Relaxed structures: R-3m Sb2Te3(0001) on Pbcm PbO(100)

7 cells of Sb2Te3(0001) on 4 of PbO(100), with [5-4-10] along [01-2]; the film is strained by −2.9% and −3.7% in the plane and +3.4% along its normal. The learned potential PET-MAD placed the film on the substrate, for up to three pairs of terminations. DFT then relaxed up to 6 Å on each side of the interface, with the rest of the substrate held and the rest of the film rigid, and the same atoms of each slab alone.

The strained slab of R-3m Sb2Te3(0001) alone (42 Sb and 63 Te atoms), relaxed in r2SCAN+rVV10:
105
Lattice="9.448 5.5022 0 -9.448 5.5022 0 0 0 43.2" pbc="T T F"
Te 4.021 3.428 7.079
Te -0.032 4.213 7.082
Te -4.079 4.996 7.081
Te -8.127 5.784 7.08
Te 6.722 6.57 7.079
Te 2.668 7.357 7.077
Te -1.381 8.146 7.08
Sb -0.473 1.864 8.833
Sb -4.522 2.646 8.831
Sb 6.274 4.224 8.832
Sb 2.225 5.007 8.832
Sb -1.824 5.796 8.832
Sb -5.871 6.579 8.831
Sb 0.876 8.938 8.832
Te 1.779 2.654 10.87
Te -2.272 3.444 10.869
Te -6.319 4.228 10.87
Te 8.527 5.016 10.87
Te 4.478 5.8 10.869
Te 0.429 6.586 10.87
Te -3.62 7.375 10.869
Sb 4.038 3.449 12.907
Sb -0.011 4.235 12.907
Sb -4.06 5.021 12.907
Sb -8.109 5.808 12.907
Sb 6.737 6.594 12.907
Sb 2.688 7.379 12.907
Sb -1.361 8.166 12.907
Te -0.465 1.882 14.667
Te -4.514 2.668 14.667
Te 6.284 4.24 14.667
Te 2.235 5.026 14.667
Te -1.815 5.812 14.667
Te -5.864 6.598 14.667
Te 0.885 8.956 14.667
Te 1.778 2.655 17.799
Te -2.271 3.441 17.799
Te -6.321 4.227 17.799
Te 8.526 5.013 17.799
Te 4.477 5.8 17.799
Te 0.428 6.585 17.799
Te -3.621 7.372 17.799
Sb 4.031 3.442 19.553
Sb -0.019 4.228 19.553
Sb -4.068 5.014 19.553
Sb -8.117 5.8 19.553
Sb 6.73 6.586 19.553
Sb 2.681 7.372 19.553
Sb -1.368 8.158 19.553
Te -0.467 1.874 21.598
Te -4.516 2.66 21.598
Te 6.282 4.232 21.598
Te 2.233 5.018 21.598
Te -1.816 5.804 21.598
Te -5.865 6.59 21.598
Te 0.883 8.948 21.598
Sb 1.788 2.663 23.642
Sb -2.261 3.449 23.642
Sb -6.31 4.235 23.642
Sb 8.537 5.021 23.642
Sb 4.488 5.808 23.642
Sb 0.439 6.593 23.642
Sb -3.61 7.379 23.642
Te 4.034 3.454 25.401
Te -0.015 4.24 25.401
Te -4.064 5.026 25.401
Te -8.113 5.812 25.401
Te 6.734 6.598 25.401
Te 2.684 7.384 25.401
Te -1.365 8.17 25.401
Te -0.472 1.869 28.533
Te -4.521 2.655 28.533
Te 6.277 4.227 28.533
Te 2.228 5.013 28.533
Te -1.822 5.8 28.533
Te -5.871 6.585 28.533
Te 0.878 8.944 28.533
Sb 1.781 2.656 30.288
Sb -2.268 3.442 30.288
Sb -6.317 4.228 30.288
Sb 8.53 5.014 30.288
Sb 4.481 5.8 30.288
Sb 0.431 6.586 30.288
Sb -3.618 7.372 30.288
Te 4.037 3.455 32.323
Te -0.013 4.241 32.323
Te -4.062 5.027 32.323
Te -8.111 5.813 32.323
Te 6.736 6.599 32.323
Te 2.687 7.385 32.323
Te -1.362 8.171 32.323
Sb -0.45 1.89 34.366
Sb -4.499 2.676 34.366
Sb 6.299 4.248 34.366
Sb 2.249 5.034 34.366
Sb -1.8 5.82 34.366
Sb -5.849 6.606 34.366
Sb 0.9 8.964 34.366
Te 1.797 2.681 36.123
Te -2.252 3.467 36.123
Te -6.301 4.253 36.123
Te 8.546 5.039 36.123
Te 4.496 5.825 36.123
Te 0.447 6.611 36.123
Te -3.602 7.397 36.123
